Relaxed structures from a DFT study of Ru(tmm) adsorbed on Ru(10-15)

They can include metastable forms and reference structures, such as a clean host or a free molecule. Learned potentials proposed many of the starting structures, and made any amorphous part.

A slab (C4H6Ru81), relaxed in rev-vdW-DF2 with the first 40 atoms held:
91
Lattice="12.5651 0 0 -1.1695 10.7792 0 0 0 22.5" pbc="T T F"
Ru 6.883 0.747 6
Ru 6.591 3.442 6
Ru 6.299 6.136 6
Ru 6.006 8.831 6
Ru 0.308 0.034 6.134
Ru 0.016 2.728 6.134
Ru -0.276 5.423 6.134
Ru -0.569 8.118 6.134
Ru 4.544 1.856 6.804
Ru 4.252 4.551 6.804
Ru 3.96 7.246 6.804
Ru 3.667 9.941 6.804
Ru 10.535 1.143 6.937
Ru 10.242 3.838 6.937
Ru 9.95 6.533 6.937
Ru 9.657 9.227 6.937
Ru 2.498 0.271 7.607
Ru 2.205 2.966 7.607
Ru 1.913 5.661 7.607
Ru 1.621 8.355 7.607
Ru 8.196 2.252 7.741
Ru 7.903 4.947 7.741
Ru 7.611 7.642 7.741
Ru 7.318 10.337 7.741
Ru 0.159 1.381 8.411
Ru -0.134 4.075 8.411
Ru -0.426 6.77 8.411
Ru -0.718 9.465 8.411
Ru 6.149 0.667 8.544
Ru 5.857 3.362 8.544
Ru 5.564 6.057 8.544
Ru 5.272 8.752 8.544
Ru 10.385 2.49 9.214
Ru 10.092 5.185 9.214
Ru 9.8 7.88 9.214
Ru 9.508 10.574 9.214
Ru 3.81 1.777 9.348
Ru 3.518 4.471 9.348
Ru 3.225 7.166 9.348
Ru 2.933 9.861 9.348
Ru 8.345 0.91 10.015
Ru 8.059 3.602 10.007
Ru 7.756 6.295 10.009
Ru 7.45 8.985 10.013
Ru 1.762 0.193 10.123
Ru 1.479 2.889 10.114
Ru 1.182 5.576 10.109
Ru 0.879 8.274 10.118
Ru 5.994 2.019 10.792
Ru 5.708 4.708 10.794
Ru 5.425 7.41 10.802
Ru 5.124 10.093 10.799
Ru 11.976 1.302 10.928
Ru 11.674 3.996 10.947
Ru 11.392 6.688 10.93
Ru 11.113 9.384 10.931
Ru 3.919 0.422 11.637
Ru 3.338 5.808 11.638
Ru 3.028 8.506 11.609
Ru 9.629 2.404 11.734
Ru 3.638 3.114 11.659
Ru 9.335 5.114 11.734
Ru 8.755 10.555 11.743
Ru 9.063 7.744 11.755
Ru 1.597 1.559 12.333
Ru 1.277 4.227 12.331
Ru 1.027 6.897 12.326
Ru 0.704 9.62 12.33
Ru 7.568 0.858 12.448
Ru 7.256 3.518 12.467
Ru 6.952 6.189 12.474
Ru 6.702 8.908 12.619
Ru 11.91 2.633 13.088
Ru 11.614 5.378 13.089
Ru 11.243 8.057 13.106
Ru 10.952 10.71 13.102
Ru 5.295 1.958 13.225
Ru 5.017 4.62 13.219
Ru 4.671 7.261 13.247
Ru 4.416 10.033 13.312
Ru 9.05 9.176 13.794
C 6.971 9.129 14.873
C 4.523 8.57 15.063
C 5.572 9.57 15.124
C 6.334 0.161 15.238
H 7.12 0.921 15.299
H 4.868 7.509 15.274
H 7.15 8.149 15.344
H 7.662 9.902 15.311
H 3.568 8.775 15.559
H 5.442 0.384 15.833

A slab (C4H6Ru81), relaxed in rev-vdW-DF2 with the first 40 atoms held:
91
Lattice="12.5651 0 0 -1.1695 10.7792 0 0 0 22.5" pbc="T T F"
Ru 6.883 0.747 6
Ru 6.591 3.442 6
Ru 6.299 6.136 6
Ru 6.006 8.831 6
Ru 0.308 0.034 6.134
Ru 0.016 2.728 6.134
Ru -0.276 5.423 6.134
Ru -0.569 8.118 6.134
Ru 4.544 1.856 6.804
Ru 4.252 4.551 6.804
Ru 3.96 7.246 6.804
Ru 3.667 9.941 6.804
Ru 10.535 1.143 6.937
Ru 10.242 3.838 6.937
Ru 9.95 6.533 6.937
Ru 9.657 9.227 6.937
Ru 2.498 0.271 7.607
Ru 2.205 2.966 7.607
Ru 1.913 5.661 7.607
Ru 1.621 8.355 7.607
Ru 8.196 2.252 7.741
Ru 7.903 4.947 7.741
Ru 7.611 7.642 7.741
Ru 7.318 10.337 7.741
Ru 0.159 1.381 8.411
Ru -0.134 4.075 8.411
Ru -0.426 6.77 8.411
Ru -0.718 9.465 8.411
Ru 6.149 0.667 8.544
Ru 5.857 3.362 8.544
Ru 5.564 6.057 8.544
Ru 5.272 8.752 8.544
Ru 10.385 2.49 9.214
Ru 10.092 5.185 9.214
Ru 9.8 7.88 9.214
Ru 9.508 10.574 9.214
Ru 3.81 1.777 9.348
Ru 3.518 4.471 9.348
Ru 3.225 7.166 9.348
Ru 2.933 9.861 9.348
Ru 8.338 0.902 10.008
Ru 8.055 3.604 10.011
Ru 7.761 6.294 10.006
Ru 7.463 8.98 10.01
Ru 1.769 0.194 10.133
Ru 1.468 2.881 10.12
Ru 1.186 5.587 10.118
Ru 0.893 8.271 10.12
Ru 6.008 2.01 10.797
Ru 5.703 4.713 10.802
Ru 5.416 7.397 10.8
Ru 5.123 10.102 10.796
Ru 11.98 1.296 10.936
Ru 11.686 4.008 10.944
Ru 11.378 6.691 10.947
Ru 11.093 9.387 10.952
Ru 3.929 0.426 11.646
Ru 3.634 3.117 11.65
Ru 3.342 5.817 11.646
Ru 3.056 8.514 11.642
Ru 9.632 2.467 11.719
Ru 9.34 5.103 11.723
Ru 9.042 7.79 11.734
Ru 8.757 10.414 11.718
Ru 1.581 1.515 12.333
Ru 1.324 4.269 12.308
Ru 0.976 6.919 12.34
Ru 0.717 9.604 12.332
Ru 7.249 3.524 12.482
Ru 6.965 6.207 12.473
Ru 6.665 8.892 12.48
Ru 7.557 0.816 12.555
Ru 11.897 2.66 13.147
Ru 11.64 5.302 13.149
Ru 11.327 8.072 13.098
Ru 10.919 10.73 13.105
Ru 5.322 1.94 13.236
Ru 5.022 4.637 13.235
Ru 4.729 7.325 13.235
Ru 4.446 10.029 13.236
Ru 9.774 1.149 13.78
C 11.098 4.319 15.03
C 0.205 2.484 15.176
H 10.054 4.6 15.222
C 11.405 2.9 15.3
H 0.999 3.227 15.279
H 0.475 1.482 15.524
H 11.82 5.006 15.523
C 10.366 1.924 15.653
H 9.423 2.369 16.009
H 10.708 1.104 16.302

A slab (C4H6Ru81), relaxed in rev-vdW-DF2 with the first 40 atoms held:
91
Lattice="12.5651 0 0 -1.1695 10.7792 0 0 0 22.5" pbc="T T F"
Ru 6.883 0.747 6
Ru 6.591 3.442 6
Ru 6.299 6.136 6
Ru 6.006 8.831 6
Ru 0.308 0.034 6.134
Ru 0.016 2.728 6.134
Ru -0.276 5.423 6.134
Ru -0.569 8.118 6.134
Ru 4.544 1.856 6.804
Ru 4.252 4.551 6.804
Ru 3.96 7.246 6.804
Ru 3.667 9.941 6.804
Ru 10.535 1.143 6.937
Ru 10.242 3.838 6.937
Ru 9.95 6.533 6.937
Ru 9.657 9.227 6.937
Ru 2.498 0.271 7.607
Ru 2.205 2.966 7.607
Ru 1.913 5.661 7.607
Ru 1.621 8.355 7.607
Ru 8.196 2.252 7.741
Ru 7.903 4.947 7.741
Ru 7.611 7.642 7.741
Ru 7.318 10.337 7.741
Ru 0.159 1.381 8.411
Ru -0.134 4.075 8.411
Ru -0.426 6.77 8.411
Ru -0.718 9.465 8.411
Ru 6.149 0.667 8.544
Ru 5.857 3.362 8.544
Ru 5.564 6.057 8.544
Ru 5.272 8.752 8.544
Ru 10.385 2.49 9.214
Ru 10.092 5.185 9.214
Ru 9.8 7.88 9.214
Ru 9.508 10.574 9.214
Ru 3.81 1.777 9.348
Ru 3.518 4.471 9.348
Ru 3.225 7.166 9.348
Ru 2.933 9.861 9.348
Ru 8.348 0.902 10.007
Ru 8.036 3.587 9.996
Ru 7.755 6.29 10.021
Ru 7.467 8.993 10.014
Ru 1.77 0.195 10.117
Ru 1.481 2.89 10.115
Ru 1.177 5.584 10.129
Ru 0.886 8.274 10.123
Ru 5.999 2.012 10.804
Ru 5.712 4.714 10.794
Ru 5.42 7.404 10.794
Ru 5.12 10.104 10.803
Ru 11.966 1.306 10.947
Ru 11.399 6.685 10.922
Ru 11.101 9.378 10.939
Ru 11.686 3.995 10.951
Ru 3.927 0.428 11.646
Ru 3.641 3.121 11.643
Ru 9.624 2.408 11.732
Ru 9.364 5.005 11.71
Ru 3.332 5.822 11.65
Ru 9.049 7.864 11.729
Ru 3.043 8.509 11.653
Ru 8.75 10.491 11.736
Ru 1.575 1.54 12.322
Ru 1.311 4.212 12.329
Ru 0.98 6.935 12.331
Ru 0.728 9.643 12.325
Ru 7.553 0.825 12.472
Ru 7.254 3.511 12.478
Ru 6.664 8.916 12.482
Ru 6.945 6.226 12.56
Ru 11.916 2.647 13.095
Ru 11.553 5.35 13.135
Ru 11.209 8.075 13.142
Ru 11.036 10.754 13.087
Ru 5.314 1.938 13.237
Ru 5.026 4.641 13.232
Ru 4.728 7.33 13.236
Ru 4.434 10.029 13.235
Ru 9.223 6.492 13.787
H 11.872 5.509 15.254
C 10.764 5.69 15.287
C 11.276 8.158 15.305
C 10.358 7.049 15.596
H -0.244 7.973 15.584
H 10.924 9.129 15.683
H 10.218 4.865 15.756
C 8.955 7.217 15.832
H 8.546 8.224 15.937
H 8.407 6.427 16.355

A slab (C4H6Ru81), relaxed in rev-vdW-DF2 with the first 40 atoms held:
91
Lattice="12.5651 0 0 -1.1695 10.7792 0 0 0 22.5" pbc="T T F"
Ru 6.883 0.747 6
Ru 6.591 3.442 6
Ru 6.299 6.136 6
Ru 6.006 8.831 6
Ru 0.308 0.034 6.134
Ru 0.016 2.728 6.134
Ru -0.276 5.423 6.134
Ru -0.569 8.118 6.134
Ru 4.544 1.856 6.804
Ru 4.252 4.551 6.804
Ru 3.96 7.246 6.804
Ru 3.667 9.941 6.804
Ru 10.535 1.143 6.937
Ru 10.242 3.838 6.937
Ru 9.95 6.533 6.937
Ru 9.657 9.227 6.937
Ru 2.498 0.271 7.607
Ru 2.205 2.966 7.607
Ru 1.913 5.661 7.607
Ru 1.621 8.355 7.607
Ru 8.196 2.252 7.741
Ru 7.903 4.947 7.741
Ru 7.611 7.642 7.741
Ru 7.318 10.337 7.741
Ru 0.159 1.381 8.411
Ru -0.134 4.075 8.411
Ru -0.426 6.77 8.411
Ru -0.718 9.465 8.411
Ru 6.149 0.667 8.544
Ru 5.857 3.362 8.544
Ru 5.564 6.057 8.544
Ru 5.272 8.752 8.544
Ru 10.385 2.49 9.214
Ru 10.092 5.185 9.214
Ru 9.8 7.88 9.214
Ru 9.508 10.574 9.214
Ru 3.81 1.777 9.348
Ru 3.518 4.471 9.348
Ru 3.225 7.166 9.348
Ru 2.933 9.861 9.348
Ru 8.34 0.896 10.01
Ru 8.046 3.597 10.008
Ru 7.762 6.299 10.012
Ru 7.469 8.989 10.006
Ru 1.77 0.187 10.12
Ru 1.476 2.888 10.133
Ru 1.176 5.576 10.12
Ru 0.894 8.282 10.117
Ru 6 2.018 10.796
Ru 5.715 4.704 10.797
Ru 5.41 7.408 10.802
Ru 5.123 10.092 10.8
Ru 11.688 3.991 10.936
Ru 11.394 6.703 10.944
Ru 11.086 9.386 10.947
Ru 11.97 1.303 10.952
Ru 3.933 0.43 11.642
Ru 3.636 3.121 11.646
Ru 3.342 5.812 11.65
Ru 3.049 8.512 11.646
Ru 9.634 2.33 11.718
Ru 9.339 5.162 11.718
Ru 9.047 7.798 11.723
Ru 8.75 10.485 11.734
Ru 1.594 1.52 12.332
Ru 1.288 4.21 12.333
Ru 1.031 6.964 12.308
Ru 0.684 9.614 12.34
Ru 7.543 0.807 12.48
Ru 6.956 6.219 12.482
Ru 6.673 8.902 12.472
Ru 7.264 3.51 12.555
Ru 11.796 2.646 13.105
Ru 11.604 5.354 13.147
Ru 11.347 7.997 13.149
Ru 11.034 10.766 13.097
Ru 5.323 1.944 13.236
Ru 5.029 4.635 13.236
Ru 4.729 7.332 13.235
Ru 4.437 10.02 13.235
Ru 9.481 3.845 13.781
C 10.803 7.014 15.03
C -0.089 5.179 15.177
H 9.758 7.295 15.219
C 11.111 5.596 15.3
H 0.705 5.923 15.281
H 0.18 4.178 15.525
H 11.524 7.703 15.523
C 10.073 4.618 15.653
H 9.129 5.063 16.01
H 10.416 3.799 16.302
